Relaxed structures: Fm-3m Al(111) on I4/mcm Ni2B(101)

7 cells of Al(111) on 3 of Ni2B(101), with [1-21] along [010]; the film is strained by +1.0% and −1.5% in the plane and +0.4% along its normal. The learned potential PET-MAD placed the film on the substrate, for up to three pairs of terminations. DFT then relaxed up to 6 Å on each side of the interface, with the rest of the substrate held and the rest of the film rigid, and the same atoms of each slab alone.

The interface (Al42B21Ni42), relaxed in r2SCAN+rVV10:
105
Lattice="-2.9812 3.9169 0 -6.2289 -7.8338 0 0 0 38.4" pbc="T T F"
Ni -8.303 -4.283 7.587
Ni -4.239 -4.283 7.587
Ni -3.156 -0.366 7.587
B -7.309 -2.459 7.829
B -3.245 -2.459 7.829
B -2.163 1.458 7.829
Ni -6.318 -5.928 7.984
Ni -5.236 -2.011 7.984
Ni -4.153 1.906 7.984
Ni -6.354 -3.817 9.057
Ni -5.272 0.1 9.057
Ni -1.208 0.1 9.057
B -8.398 -3.286 9.32
B -4.334 -3.286 9.32
B -3.251 0.631 9.32
Ni -4.376 -5.4 9.649
Ni -3.293 -1.483 9.649
Ni -2.211 2.434 9.649
Ni -6.44 -5.948 10.699
Ni -5.357 -2.031 10.699
Ni -4.274 1.886 10.699
B -5.416 -4.12 10.938
B -4.334 -0.203 10.938
B -0.27 -0.203 10.938
Ni -7.444 -3.623 11.2
Ni -3.38 -3.623 11.2
Ni -2.297 0.294 11.2
Ni -4.472 -5.455 12.281
Ni -3.389 -1.538 12.281
Ni -2.307 2.379 12.281
B -6.504 -4.95 12.542
B -5.421 -1.033 12.542
B -1.357 -1.033 12.542
Ni -6.558 -7.043 12.803
Ni -5.476 -3.126 12.803
Ni -4.393 0.791 12.803
Ni -7.539 -3.703 13.896
Ni -3.468 -3.676 13.861
Ni -2.385 0.234 13.895
B -6.505 -1.844 14.1
B -2.439 -1.845 14.143
B -7.593 -5.778 14.164
Ni -5.557 -5.297 14.41
Ni -4.458 -1.342 14.398
Ni -3.384 2.575 14.414
Ni -5.578 -3.19 15.384
Ni -4.485 0.738 15.449
Ni -6.658 -7.109 15.502
B -3.533 -2.684 15.701
B -7.607 -2.694 15.769
B -2.474 1.253 15.756
Ni -6.496 -0.912 15.963
Ni -2.48 -0.874 16.044
Ni -7.627 -4.799 16.067
B -4.557 -3.513 17.034
B -3.54 0.445 17.198
Ni -5.516 -5.326 17.251
B -8.622 -3.457 17.255
Ni -4.501 -1.468 17.291
Ni -3.429 2.562 17.384
Ni -2.585 -3.084 17.584
Ni -6.534 -3.02 17.571
Ni -1.538 0.931 17.636
Al -2.573 -1.122 18.764
Al -7.235 -4.881 18.895
Al -4.701 -3.151 19.227
Al -7.533 -2.044 19.428
Al -3.196 1.362 19.417
Al -5.218 -0.498 19.459
Al -0.403 0.183 19.508
Al -3.871 -4.53 21.645
Al -6.447 -3.448 21.637
Al -4.243 -1.774 21.639
Al -2.068 -0.122 21.625
Al -6.077 -6.202 21.668
Al -4.635 1.044 21.698
Al -2.397 2.717 21.669
Al -5.468 -4.728 24
Al -8.062 -3.609 24
Al -3.263 -3.05 24
Al -5.856 -1.931 24
Al -3.651 -0.252 24
Al -1.445 1.427 24
Al -4.039 2.546 24
Al -7.068 -4.915 26.305
Al -4.863 -3.236 26.305
Al -7.456 -2.117 26.305
Al -2.657 -1.558 26.305
Al -5.25 -0.438 26.305
Al -0.451 0.121 26.305
Al -3.045 1.24 26.305
Al -6.086 -6.201 28.605
Al -3.88 -4.522 28.605
Al -6.473 -3.403 28.605
Al -4.268 -1.724 28.605
Al -2.062 -0.046 28.605
Al -4.656 1.073 28.605
Al -2.45 2.752 28.605
Al -5.489 -4.697 30.927
Al -8.082 -3.578 30.927
Al -3.284 -3.018 30.927
Al -5.877 -1.899 30.927
Al -1.078 -1.339 30.927
Al -3.671 -0.22 30.927
Al -1.466 1.458 30.927

The strained slab of Fm-3m Al(111) alone (Al42), relaxed in r2SCAN+rVV10:
42
Lattice="-2.9812 3.9169 0 -6.2289 -7.8338 0 0 0 25.6" pbc="T T F"
Al -7.023 -4.927 6.986
Al -4.818 -3.249 6.986
Al -7.411 -2.129 6.986
Al -2.612 -1.57 6.986
Al -5.205 -0.451 6.986
Al -0.407 0.109 6.986
Al -3 1.228 6.986
Al -6.05 -6.229 9.332
Al -3.845 -4.55 9.332
Al -6.438 -3.431 9.332
Al -4.232 -1.752 9.332
Al -2.027 -0.074 9.332
Al -4.62 1.046 9.332
Al -2.415 2.724 9.332
Al -5.448 -4.727 11.647
Al -8.041 -3.608 11.647
Al -3.242 -3.048 11.647
Al -5.836 -1.929 11.647
Al -3.63 -0.251 11.647
Al -1.425 1.428 11.647
Al -4.018 2.547 11.647
Al -7.048 -4.914 13.952
Al -4.842 -3.235 13.952
Al -7.435 -2.116 13.952
Al -2.636 -1.556 13.952
Al -5.23 -0.437 13.952
Al -0.431 0.122 13.952
Al -3.024 1.242 13.952
Al -6.065 -6.199 16.252
Al -3.859 -4.521 16.252
Al -6.453 -3.402 16.252
Al -4.247 -1.723 16.252
Al -2.042 -0.044 16.252
Al -4.635 1.075 16.252
Al -2.43 2.753 16.252
Al -5.468 -4.695 18.574
Al -8.062 -3.576 18.574
Al -3.263 -3.017 18.574
Al -5.856 -1.897 18.574
Al -3.651 -0.219 18.574
Al -1.445 1.46 18.574
Al -4.039 2.579 18.574
